Relaxed crystal structures

Ga15ReN16 (I-43m), relaxed in r2SCANh:
{"group": "I-43m", "cell": {"a": 9.014}, "sites": [["Re", "2a", 0, 0, 0], ["Ga", "6b", 0, 0.5, 0.5], ["Ga", "24g", 0.2518, 0.2518, 0.0003], ["N", "8c", 0.1292, 0.1292, 0.1292], ["N", "24g", 0.3759, 0.3759, 0.1254]]}

Ga16CON14 (P-4m2), relaxed in r2SCANh:
{"group": "P-4m2", "cell": {"a": 6.378, "c": 8.965}, "sites": [["C", "1a", 0, 0, 0], ["O", "1c", 0.5, 0.5, 0.5], ["N", "1b", 0.5, 0.5, 0], ["N", "1d", 0, 0, 0.5], ["N", "2g", 0, 0.5, -0.0012], ["N", "2g", 0, 0.5, 0.4992], ["N", "8l", 0.252, 0.2532, 0.2535], ["Ga", "4j", 0.2467, 0, 0.1228], ["Ga", "4k", 0.2487, 0.5, 0.1239], ["Ga", "4j", 0.2486, 0, 0.6258], ["Ga", "4k", 0.2415, 0.5, 0.6295]]}

ZnGa14GeN16 (P-4m2), relaxed in r2SCANh:
{"group": "P-4m2", "cell": {"a": 6.351, "c": 8.968}, "sites": [["Zn", "1a", 0, 0, 0], ["Ge", "1c", 0.5, 0.5, 0.5], ["Ga", "1b", 0.5, 0.5, 0], ["Ga", "1d", 0, 0, 0.5], ["Ga", "2g", 0, 0.5, -0.0035], ["Ga", "2g", 0, 0.5, 0.4974], ["Ga", "8l", 0.2478, 0.2493, 0.248], ["N", "4j", 0.2584, 0, 0.1317], ["N", "4k", 0.2497, 0.5, 0.1251], ["N", "4j", 0.2504, 0, 0.6241], ["N", "4k", 0.2587, 0.5, 0.6196]]}

ZnGa14GeN16 (P-4m2), relaxed in r2SCANh:
{"group": "P-4m2", "cell": {"a": 6.36, "c": 17.918}, "sites": [["Zn", "2g", 0, 0.5, 0.1252], ["Ge", "2g", 0, 0.5, 0.6243], ["Ga", "2g", 0, 0.5, 0.8767], ["Ga", "2g", 0, 0.5, 0.3734], ["Ga", "2e", 0, 0, 0.1217], ["Ga", "2e", 0, 0, 0.3723], ["Ga", "2f", 0.5, 0.5, 0.1252], ["Ga", "2f", 0.5, 0.5, 0.3751], ["Ga", "4h", 0.2476, 0.2476, 0], ["Ga", "4i", 0.2532, 0.2532, 0.5], ["Ga", "8l", 0.248, 0.2497, 0.2479], ["N", "4j", 0.2505, 0, 0.1886], ["N", "4k", 0.2611, 0.5, 0.1929], ["N", "4j", 0.2552, 0, 0.4375], ["N", "4k", 0.2496, 0.5, 0.4377], ["N", "4j", 0.2493, 0, 0.6861], ["N", "4k", 0.24, 0.5, 0.6824], ["N", "4j", 0.2461, 0, 0.9381], ["N", "4k", 0.251, 0.5, 0.9369]]}

ZnGa14GeN16 (P-4m2), relaxed in HSEsol:
{"group": "P-4m2", "cell": {"a": 6.33, "c": 17.828}, "sites": [["Zn", "2g", 0, 0.5, 0.1253], ["Ge", "2g", 0, 0.5, 0.6243], ["Ga", "2g", 0, 0.5, 0.8767], ["Ga", "2g", 0, 0.5, 0.3734], ["Ga", "2e", 0, 0, 0.1218], ["Ga", "2e", 0, 0, 0.3724], ["Ga", "2f", 0.5, 0.5, 0.1252], ["Ga", "2f", 0.5, 0.5, 0.375], ["Ga", "4h", 0.2476, 0.2476, 0], ["Ga", "4i", 0.2532, 0.2532, 0.5], ["Ga", "8l", 0.248, 0.2497, 0.2479], ["N", "4j", 0.2506, 0, 0.1887], ["N", "4k", 0.2611, 0.5, 0.1929], ["N", "4j", 0.2553, 0, 0.4375], ["N", "4k", 0.2496, 0.5, 0.4377], ["N", "4j", 0.2493, 0, 0.686], ["N", "4k", 0.2401, 0.5, 0.6824], ["N", "4j", 0.2462, 0, 0.9381], ["N", "4k", 0.2509, 0.5, 0.9369]]}

CuGa14TaN16 (Pmm2), relaxed in r2SCANh:
{"group": "Pmm2", "cell": {"a": 6.341, "b": 6.402, "c": 9.043}, "sites": [["Cu", "1a", 0, 0, -0.0058], ["Ta", "1c", 0.5, 0, -0.0008], ["Ga", "1b", 0, 0.5, -0.0045], ["Ga", "1d", 0.5, 0.5, 0.0051], ["Ga", "1a", 0, 0, 0.5004], ["Ga", "1b", 0, 0.5, 0.5], ["Ga", "1c", 0.5, 0, 0.4995], ["Ga", "1d", 0.5, 0.5, 0.4991], ["Ga", "4i", 0.2494, 0.2528, 0.2527], ["Ga", "4i", 0.24, 0.2524, 0.7469], ["N", "2e", 0.2651, 0, 0.1331], ["N", "2f", 0.2494, 0.5, 0.1265], ["N", "2g", 0, 0.2495, 0.3759], ["N", "2h", 0.5, 0.2511, 0.3769], ["N", "2e", 0.251, 0, 0.6251], ["N", "2f", 0.2524, 0.5, 0.6216], ["N", "2g", 0, 0.2624, 0.8687], ["N", "2h", 0.5, 0.2545, 0.875]]}

ZnGa14GeN16 (P-42m), relaxed in r2SCANh:
{"group": "P-42m", "cell": {"a": 4.492, "c": 17.883}, "sites": [["Zn", "1a", 0, 0, 0], ["Ge", "1d", 0.5, 0.5, 0], ["Ga", "4m", 0, 0.5, 0.1241], ["Ga", "4m", 0, 0.5, 0.3747], ["Ga", "2g", 0, 0, 0.2501], ["Ga", "2h", 0.5, 0.5, 0.2488], ["Ga", "1c", 0, 0, 0.5], ["Ga", "1b", 0.5, 0.5, 0.5], ["N", "4n", 0.2644, 0.2644, 0.062], ["N", "4n", 0.2509, 0.2509, 0.3121], ["N", "4n", 0.2499, 0.2499, 0.5626], ["N", "4n", 0.2471, 0.2471, 0.8132]]}

ZnGa14GeN16 (Pmm2), relaxed in r2SCANh:
{"group": "Pmm2", "cell": {"a": 6.355, "b": 6.348, "c": 8.958}, "sites": [["Zn", "1a", 0, 0, -0.0025], ["Ge", "1c", 0.5, 0, 0.0035], ["Ga", "1b", 0, 0.5, -0.0029], ["Ga", "1d", 0.5, 0.5, 0.0034], ["Ga", "1a", 0, 0, 0.4999], ["Ga", "1b", 0, 0.5, 0.5004], ["Ga", "1c", 0.5, 0, 0.4998], ["Ga", "1d", 0.5, 0.5, 0.5001], ["Ga", "4i", 0.2516, 0.2504, 0.2499], ["Ga", "4i", 0.2454, 0.2493, 0.7502], ["N", "2e", 0.2641, 0, 0.1252], ["N", "2f", 0.2496, 0.5, 0.1249], ["N", "2g", 0, 0.249, 0.3734], ["N", "2h", 0.5, 0.251, 0.376], ["N", "2e", 0.2505, 0, 0.6247], ["N", "2f", 0.2526, 0.5, 0.6251], ["N", "2g", 0, 0.257, 0.8712], ["N", "2h", 0.5, 0.2423, 0.8795]]}
